Relaxed structures: P42/mnm FeF2(110) on P42/mnm MnF2(110)

1 cell of FeF2(110) on 1 of MnF2(110), with [001] along [001]; the film is strained by +4.7% and −1.2% in the plane and +0.1% along its normal. The learned potential PET-MAD placed the film on the substrate, for up to three pairs of terminations. DFT then relaxed up to 6 Å on each side of the interface, with the rest of the substrate held and the rest of the film rigid, and the same atoms of each slab alone.

The interface (52 F, 14 Fe and 12 Mn atoms), relaxed in r2SCAN+rVV10:
78
Lattice="3.2897 0 0 0 6.8383 0 0 0 56" pbc="T T F"
F 0 0 6.795
Mn 1.645 0 8.135
F 1.645 2.078 8.135
Mn 0 3.419 8.135
F 1.645 4.76 8.135
F 0 0 9.476
F 0 3.419 10.214
Mn 0 0 11.554
F 1.645 1.341 11.554
Mn 1.645 3.419 11.554
F 1.645 5.498 11.554
F 0 3.419 12.895
F 0 0 13.633
Mn 1.645 0 14.974
F 1.645 2.078 14.974
Mn 0 3.419 14.974
F 1.645 4.76 14.974
F 0 0 16.314
F 0 3.419 17.052
Mn 0 0 18.393
F 1.645 1.341 18.393
Mn 1.645 3.419 18.393
F 1.645 5.498 18.393
F 0 3.419 19.734
F 0 0 20.471
Mn 1.645 0.001 21.809
F 1.644 2.079 21.806
Mn 3.289 3.42 21.806
F 1.644 4.76 21.806
F 3.289 0 23.137
F 3.289 3.418 23.877
Mn 3.288 0 25.214
F 1.643 1.35 25.188
Mn 1.644 3.419 25.205
F 1.643 5.488 25.188
F 3.289 3.418 26.558
F 3.287 0.001 27.258
Fe 1.642 0 28.535
F 1.643 2.037 28.512
Fe 3.288 3.419 28.534
F 1.643 4.802 28.513
F 3.287 0.002 29.839
F 3.287 3.422 30.488
Fe 3.287 0.003 31.8
F 1.642 1.389 31.794
Fe 1.642 3.422 31.79
F 1.642 5.454 31.796
F 3.287 3.422 33.069
F 3.287 0.002 33.779
Fe 1.642 0.003 35.058
F 1.643 2.093 35.052
Fe 3.288 3.422 35.058
F 1.643 4.752 35.056
F 3.287 0.003 36.338
F 3.287 3.422 37.047
Fe 3.288 0.003 38.327
F 1.643 1.333 38.325
Fe 1.642 3.422 38.326
F 1.643 5.512 38.321
F 3.287 3.422 39.606
F 3.287 0.002 40.316
Fe 1.642 0.003 41.595
F 1.643 2.093 41.589
Fe 3.288 3.422 41.595
F 1.643 4.752 41.593
F 3.287 0.003 42.875
F 3.287 3.422 43.584
F 1.646 1.355 44.832
Fe 1.645 3.42 44.803
F 1.646 5.486 44.835
Fe 3.289 0.001 44.869
F 0 3.421 46.074
F 3.286 0.007 46.823
Fe 0.006 3.424 48.025
Fe 1.657 0.003 48.233
F 1.651 2.186 48.215
F 1.649 4.662 48.21
F 0.015 0.002 49.294

The slab of P42/mnm MnF2(110) alone (24 F and 12 Mn atoms), relaxed in r2SCAN+rVV10:
36
Lattice="3.2897 0 0 0 6.8383 0 0 0 33.6" pbc="T T F"
F 0 0 6.911
Mn 1.645 0 8.252
F 1.645 2.078 8.252
Mn 0 3.419 8.252
F 1.645 4.76 8.252
F 0 0 9.593
F 0 3.419 10.331
Mn 0 0 11.671
F 1.645 1.341 11.671
Mn 1.645 3.419 11.671
F 1.645 5.498 11.671
F 0 3.419 13.012
F 0 0 13.75
Mn 1.645 0 15.09
F 1.645 2.078 15.09
Mn 0 3.419 15.09
F 1.645 4.76 15.09
F 0 0 16.431
F 0 3.419 17.169
Mn 0 0 18.51
F 1.645 1.341 18.51
Mn 1.645 3.419 18.51
F 1.645 5.498 18.51
F 0 3.419 19.85
F 0 0 20.588
Mn 1.645 0.002 21.894
F 1.644 2.069 21.918
F 1.644 4.772 21.917
Mn 3.289 3.421 21.958
F 0 0.002 23.256
F 0.003 3.421 24.012
Mn 3.288 0 25.282
F 1.643 1.267 25.426
F 1.643 5.571 25.427
Mn 1.648 3.419 25.476
F 0.004 3.418 26.639

The strained slab of P42/mnm FeF2(110) alone (28 F and 14 Fe atoms), relaxed in r2SCAN+rVV10:
42
Lattice="3.2897 0 0 0 6.8383 0 0 0 35.84" pbc="T T F"
F 0.075 0.029 6.909
F 1.583 4.684 7.94
Fe 1.684 0.021 7.987
F 1.782 2.189 7.994
Fe 0.039 3.441 8.122
F 3.243 6.835 9.413
F 3.288 3.403 10.115
F 1.632 1.378 11.399
Fe 1.641 3.415 11.396
F 1.632 5.453 11.392
Fe 3.277 6.835 11.383
F 3.285 3.424 12.663
F 3.285 0.004 13.372
F 1.641 2.095 14.646
F 1.641 4.754 14.65
Fe 1.64 0.005 14.651
Fe 3.286 3.424 14.651
F 3.285 0.005 15.931
F 3.285 3.423 16.641
Fe 3.286 0.005 17.92
F 1.641 1.335 17.918
Fe 1.64 3.424 17.92
F 1.641 5.514 17.914
F 3.285 3.424 19.2
F 3.285 0.004 19.909
Fe 1.64 0.005 21.188
F 1.641 2.095 21.183
Fe 3.286 3.424 21.189
F 1.641 4.754 21.187
F 3.285 0.005 22.468
F 3.285 3.423 23.178
F 1.644 1.357 24.426
Fe 1.642 3.421 24.396
F 1.644 5.488 24.429
Fe 3.287 0.003 24.462
F 3.288 3.422 25.667
F 3.284 0.009 26.417
Fe 0.004 3.425 27.619
Fe 1.654 0.004 27.826
F 1.649 2.188 27.808
F 1.647 4.663 27.803
F 0.013 0.004 28.887
